Relaxed structures: HfPdCuGe2

In HfPdCuGe2, every Hf atom was replaced by Sc or Mn. Each began in the structure of HfPdCuGe2, and the atoms and the lattice relaxed within its symmetry.

HfPdCuGe2 (I-4m2), relaxed in N12 (VASP):
{"group": "I-4m2", "cell": {"a": 3.789, "c": 10.806}, "sites": [["Cu", "2d", 0, 0.5, 0.75], ["Ge", "4e", 0, 0, 0.3914], ["Hf", "2a", 0, 0, 0], ["Pd", "2c", 0, 0.5, 0.25]]}

HfPdCuGe2 (I-4m2), relaxed in HSE03 (our DFT code):
{"group": "I-4m2", "cell": {"a": 3.853, "c": 10.805}, "sites": [["Cu", "2d", 0, 0.5, 0.75], ["Ge", "4e", 0, 0, 0.3901], ["Hf", "2a", 0, 0, 0], ["Pd", "2c", 0, 0.5, 0.25]]}

HfPdCuGe2 (I-4m2), relaxed in HSE06 (our DFT code):
{"group": "I-4m2", "cell": {"a": 3.853, "c": 10.78}, "sites": [["Cu", "2d", 0, 0.5, 0.75], ["Ge", "4e", 0, 0, 0.3901], ["Hf", "2a", 0, 0, 0], ["Pd", "2c", 0, 0.5, 0.25]]}

ScPdCuGe2 (I-4m2), relaxed in PBEsol (our DFT code):
{"group": "I-4m2", "cell": {"a": 3.907, "c": 10.558}, "sites": [["Cu", "2d", 0, 0.5, 0.75], ["Ge", "4e", 0, 0, 0.3882], ["Pd", "2c", 0, 0.5, 0.25], ["Sc", "2a", 0, 0, 0]]}

ScPdCuGe2 (I-4m2), relaxed in LDA (VASP):
{"group": "I-4m2", "cell": {"a": 3.869, "c": 10.489}, "sites": [["Cu", "2d", 0, 0.5, 0.75], ["Ge", "4e", 0, 0, 0.3885], ["Pd", "2c", 0, 0.5, 0.25], ["Sc", "2a", 0, 0, 0]]}

ScPdCuGe2 (I-4m2), relaxed in HSE03 (our DFT code):
{"group": "I-4m2", "cell": {"a": 3.943, "c": 10.639}, "sites": [["Cu", "2d", 0, 0.5, 0.75], ["Ge", "4e", 0, 0, 0.3887], ["Pd", "2c", 0, 0.5, 0.25], ["Sc", "2a", 0, 0, 0]]}

ScPdCuGe2 (I-4m2), relaxed in HSE06 (our DFT code):
{"group": "I-4m2", "cell": {"a": 3.938, "c": 10.634}, "sites": [["Cu", "2d", 0, 0.5, 0.75], ["Ge", "4e", 0, 0, 0.3888], ["Pd", "2c", 0, 0.5, 0.25], ["Sc", "2a", 0, 0, 0]]}

MnPdCuGe2 (I-4m2), spin-polarized, unstable to distortion according to a learned potential, relaxed in PBEsol (our DFT code):
{"group": "I-4m2", "cell": {"a": 3.69, "c": 11.257}, "sites": [["Cu", "2d", 0, 0.5, 0.75], ["Ge", "4e", 0, 0, 0.3961], ["Mn", "2a", 0, 0, 0], ["Pd", "2c", 0, 0.5, 0.25]]}

MnPdCuGe2 (I-4m2), spin-polarized, unstable to distortion according to a learned potential, relaxed in N12 (VASP):
{"group": "I-4m2", "cell": {"a": 3.62, "c": 11.4}, "sites": [["Cu", "2d", 0, 0.5, 0.75], ["Ge", "4e", 0, 0, 0.3981], ["Mn", "2a", 0, 0, 0], ["Pd", "2c", 0, 0.5, 0.25]]}

MnPdCuGe2 (I-4m2), spin-polarized, unstable to distortion according to a learned potential, relaxed in LDA (VASP):
{"group": "I-4m2", "cell": {"a": 3.613, "c": 11.293}, "sites": [["Cu", "2d", 0, 0.5, 0.75], ["Ge", "4e", 0, 0, 0.3973], ["Mn", "2a", 0, 0, 0], ["Pd", "2c", 0, 0.5, 0.25]]}

MnPdCuGe2 (I-4m2), spin-polarized, unstable to distortion according to a learned potential, relaxed in HSE03 (our DFT code):
{"group": "I-4m2", "cell": {"a": 3.846, "c": 11.077}, "sites": [["Cu", "2d", 0, 0.5, 0.75], ["Ge", "4e", 0, 0, 0.3936], ["Mn", "2a", 0, 0, 0], ["Pd", "2c", 0, 0.5, 0.25]]}

MnPdCuGe2 (I-4m2), spin-polarized, unstable to distortion according to a learned potential, relaxed in HSE06 (our DFT code):
{"group": "I-4m2", "cell": {"a": 3.839, "c": 11.078}, "sites": [["Cu", "2d", 0, 0.5, 0.75], ["Ge", "4e", 0, 0, 0.3939], ["Mn", "2a", 0, 0, 0], ["Pd", "2c", 0, 0.5, 0.25]]}
